Relaxed crystal structures

La3ScO6 (R3), relaxed in r2SCAN:
{"group": "R3", "cell": {"a": 6.016, "c": 15.028}, "sites": [["La", "3a", 0, 0, 0], ["La", "3a", 0, 0, 0.5025], ["Sc", "3a", 0, 0, 0.2232], ["La", "3a", 0, 0, 0.7327], ["O", "9b", 0.0539, 0.3381, 0.2881], ["O", "9b", 0.6135, 0.9304, 0.7946]]}
